Relaxed structures: F-43m GaSb(110) on R-3m Sr3P2O8(01-12)

3 cells of GaSb(110) on 2 of Sr3P2O8(01-12), with [1-1-2] along [01-1-1]; the film is strained by +1.4% and −2.8% in the plane and +0.8% along its normal. The learned potential PET-MAD placed the film on the substrate, for up to three pairs of terminations. DFT then relaxed up to 6 Å on each side of the interface, with the rest of the substrate held and the rest of the film rigid, and the same atoms of each slab alone.

The interface (33 Ga, 80 O, 20 P, 33 Sb and 30 Sr atoms), relaxed in r2SCAN+rVV10:
196
Lattice="0 7.2728 0 -10.7265 0 0 0 0 60.48" pbc="T T F"
O -8.045 3.683 7.843
O -2.681 3.683 7.843
Sr -5.365 3.048 8.33
Sr -0.002 3.048 8.33
O -8.037 6.2 8.451
O -2.674 6.2 8.451
P -8.043 4.766 8.934
P -2.68 4.766 8.934
O -9.35 1.553 9.777
O -6.74 1.552 9.778
O -3.987 1.553 9.777
O -1.377 1.552 9.778
O -9.318 4.544 9.848
O -3.955 4.544 9.848
O -6.769 4.541 9.85
O -1.406 4.541 9.85
Sr -10.725 6.704 9.953
Sr -5.361 6.704 9.953
P -8.045 1.377 10.586
P -2.682 1.377 10.586
O -8.045 7.269 11.267
O -2.681 7.269 11.267
Sr -10.725 2.969 11.626
Sr -5.362 2.969 11.626
O -8.047 2.47 11.702
O -2.683 2.47 11.702
Sr -8.044 5.032 12.236
Sr -2.681 5.032 12.236
O -5.364 5.542 12.165
O -0.001 5.542 12.165
O -5.363 0.746 12.592
O 0 0.746 12.592
P -5.363 6.643 13.258
P 0 6.643 13.258
O -9.469 3.477 13.945
O -6.621 3.477 13.945
O -4.105 3.477 13.945
O -1.258 3.477 13.945
Sr -8.045 1.34 14.042
Sr -2.682 1.34 14.042
O -9.469 6.476 14.139
O -6.621 6.476 14.139
O -4.105 6.476 14.139
O -1.258 6.476 14.139
P -5.363 3.31 14.826
P 0 3.31 14.826
O -5.363 1.927 15.477
O 0 1.927 15.477
Sr -8.045 4.933 15.773
Sr -2.682 4.933 15.773
O -5.363 4.404 15.916
O 0 4.404 15.916
O -8.045 0.253 16.37
O -2.682 0.253 16.37
Sr -5.363 6.997 16.513
Sr 0 6.997 16.513
O -8.045 2.731 16.809
O -2.682 2.731 16.809
P -8.045 1.348 17.46
P -2.682 1.348 17.46
O -9.303 5.454 18.148
O -6.787 5.454 18.148
O -3.939 5.454 18.148
O -1.424 5.454 18.148
Sr -5.363 3.318 18.245
Sr 0 3.318 18.245
O -9.303 1.181 18.341
O -6.787 1.181 18.341
O -3.939 1.181 18.341
O -1.424 1.181 18.341
P -8.045 5.287 19.029
P -2.682 5.287 19.029
O -8.045 3.904 19.68
O -2.682 3.904 19.68
Sr -5.363 6.911 19.976
Sr 0 6.911 19.976
O -8.045 6.382 20.119
O -2.682 6.382 20.119
O -5.363 2.231 20.573
O 0 2.231 20.573
Sr -8.045 1.702 20.716
Sr -2.682 1.702 20.716
O -5.363 4.709 21.012
O 0 4.709 21.012
P -5.363 3.325 21.663
P 0 3.325 21.663
O -9.469 0.159 22.35
O -6.621 0.159 22.35
O -4.105 0.159 22.35
O -1.258 0.159 22.35
Sr -8.045 5.295 22.447
Sr -2.682 5.295 22.447
O -9.469 3.158 22.544
O -6.621 3.158 22.544
O -4.105 3.158 22.544
O -1.258 3.158 22.544
P -0.002 7.244 23.224
P -5.363 7.265 23.234
O -10.685 5.855 23.863
O -5.372 5.875 23.866
Sr -8.077 1.585 24.124
O -10.721 1.065 24.316
Sr -2.657 1.564 24.269
O -5.389 1.076 24.358
Sr -5.392 3.706 24.85
O -2.703 4.069 24.848
O -7.956 4.153 24.756
Sr -10.703 3.638 24.937
O -2.594 6.573 24.994
O -8.036 6.617 25.243
P -2.651 5.291 25.819
P -8.007 5.209 25.899
O -9.186 2.09 26.353
Sr -10.456 7.174 26.523
O -3.953 5.259 26.645
O -1.331 1.823 26.654
O -9.309 4.985 26.69
O -6.72 5.071 26.732
O -1.359 5.151 26.656
Sr -5.664 7.27 26.662
O -3.839 1.724 26.835
O -6.752 2.34 26.964
P -8.152 1.913 27.489
P -2.509 1.73 27.65
O -8.06 0.453 27.887
Sr -4.928 3.67 28.156
O -2.391 0.461 28.539
O -2.501 2.965 28.537
Sr -0.219 3.983 28.475
O -8.708 2.786 28.688
Sb -10.088 7.04 30.314
Ga -1.986 0.168 30.476
Ga -8.758 2.04 30.55
Sb -6.16 2.14 30.702
Sb -2.976 5.045 30.651
Ga -5.414 4.571 31.4
Sb -10.008 3.574 32.549
Sb -2.816 1.356 32.727
Ga -9.335 6.115 32.683
Ga -1.962 3.82 32.752
Sb -6.655 6.182 32.939
Ga -5.414 1.227 33.001
Sb -10.065 0.021 34.93
Ga -1.969 0.123 34.919
Ga -9.182 2.501 34.871
Sb -6.508 2.48 35.001
Ga -5.542 4.905 34.988
Sb -2.871 4.936 34.955
Ga -5.551 1.297 37.119
Sb -2.892 1.269 37.119
Sb -10.043 3.693 37.119
Ga -1.975 3.721 37.119
Ga -9.126 6.145 37.119
Sb -6.468 6.118 37.119
Sb -10.043 0.057 39.296
Ga -1.975 0.085 39.295
Ga -9.126 2.509 39.295
Sb -6.468 2.481 39.296
Ga -5.551 4.933 39.295
Sb -2.892 4.906 39.296
Ga -5.551 1.297 41.472
Sb -2.892 1.269 41.472
Sb -10.043 3.693 41.472
Ga -1.975 3.721 41.472
Ga -9.126 6.145 41.472
Sb -6.468 6.118 41.472
Sb -10.043 0.057 43.649
Ga -1.975 0.085 43.649
Ga -9.126 2.509 43.649
Sb -6.468 2.481 43.649
Ga -5.551 4.933 43.649
Sb -2.892 4.906 43.649
Ga -5.551 1.297 45.825
Sb -2.892 1.269 45.826
Sb -10.043 3.693 45.826
Ga -1.975 3.721 45.825
Ga -9.126 6.145 45.825
Sb -6.468 6.118 45.826
Sb -10.021 0.041 48.023
Ga -1.956 0.078 47.983
Ga -9.107 2.502 47.983
Sb -6.445 2.466 48.023
Ga -5.532 4.927 47.983
Sb -2.87 4.89 48.023
Sb -2.891 1.28 50.14
Sb -10.042 3.704 50.14
Sb -6.466 6.128 50.14
Ga -5.557 1.321 50.273
Ga -1.982 3.745 50.273
Ga -9.133 6.17 50.273
Ga -8.866 2.123 51.854
Ga -5.29 4.548 51.854
Ga -1.715 6.972 51.854
Sb -6.354 2.286 52.631
Sb -2.779 4.711 52.631
Sb -9.93 7.135 52.631

The strained slab of F-43m GaSb(110) alone (33 Ga and 33 Sb atoms), relaxed in r2SCAN+rVV10:
66
Lattice="0 7.2728 0 -10.7265 0 0 0 0 35.84" pbc="T T F"
Sb -6.343 2.189 6.768
Sb -2.768 4.613 6.768
Sb -9.919 7.037 6.768
Ga -8.862 2.031 7.531
Ga -5.287 4.456 7.531
Ga -1.711 6.88 7.531
Ga -5.544 1.236 9.131
Ga -1.968 3.66 9.131
Ga -9.12 6.085 9.131
Sb -2.881 1.193 9.252
Sb -10.032 3.617 9.252
Sb -6.457 6.041 9.251
Ga -9.096 2.407 11.413
Sb -6.435 2.372 11.366
Ga -5.521 4.831 11.413
Sb -2.86 4.797 11.367
Sb -10.011 7.221 11.366
Ga -1.945 7.255 11.413
Ga -5.533 1.203 13.565
Sb -2.875 1.175 13.565
Sb -10.026 3.599 13.565
Ga -1.958 3.627 13.565
Sb -6.45 6.024 13.565
Ga -9.109 6.051 13.565
Ga -9.109 2.415 15.741
Sb -6.45 2.387 15.742
Ga -5.533 4.839 15.741
Sb -2.875 4.812 15.742
Sb -10.026 7.236 15.742
Ga -1.958 7.263 15.741
Ga -5.533 1.203 17.918
Sb -2.875 1.175 17.918
Sb -10.026 3.599 17.918
Ga -1.958 3.627 17.918
Sb -6.45 6.024 17.918
Ga -9.109 6.051 17.918
Ga -9.109 2.415 20.094
Sb -6.45 2.387 20.095
Ga -5.533 4.839 20.094
Sb -2.875 4.812 20.095
Sb -10.026 7.236 20.095
Ga -1.958 7.263 20.094
Ga -5.533 1.203 22.271
Sb -2.875 1.175 22.272
Sb -10.026 3.599 22.272
Ga -1.958 3.627 22.271
Sb -6.45 6.024 22.272
Ga -9.109 6.051 22.271
Ga -9.09 2.408 24.429
Ga -5.514 4.833 24.429
Ga -1.939 7.257 24.429
Sb -6.427 2.372 24.469
Sb -2.852 4.796 24.469
Sb -10.003 7.22 24.469
Sb -2.873 1.186 26.586
Sb -10.024 3.61 26.586
Sb -6.449 6.034 26.586
Ga -5.54 1.227 26.719
Ga -1.964 3.651 26.719
Ga -9.115 6.075 26.719
Ga -8.848 2.029 28.3
Ga -5.273 4.454 28.3
Ga -1.697 6.878 28.3
Sb -6.337 2.192 29.076
Sb -2.761 4.617 29.076
Sb -9.912 7.041 29.076
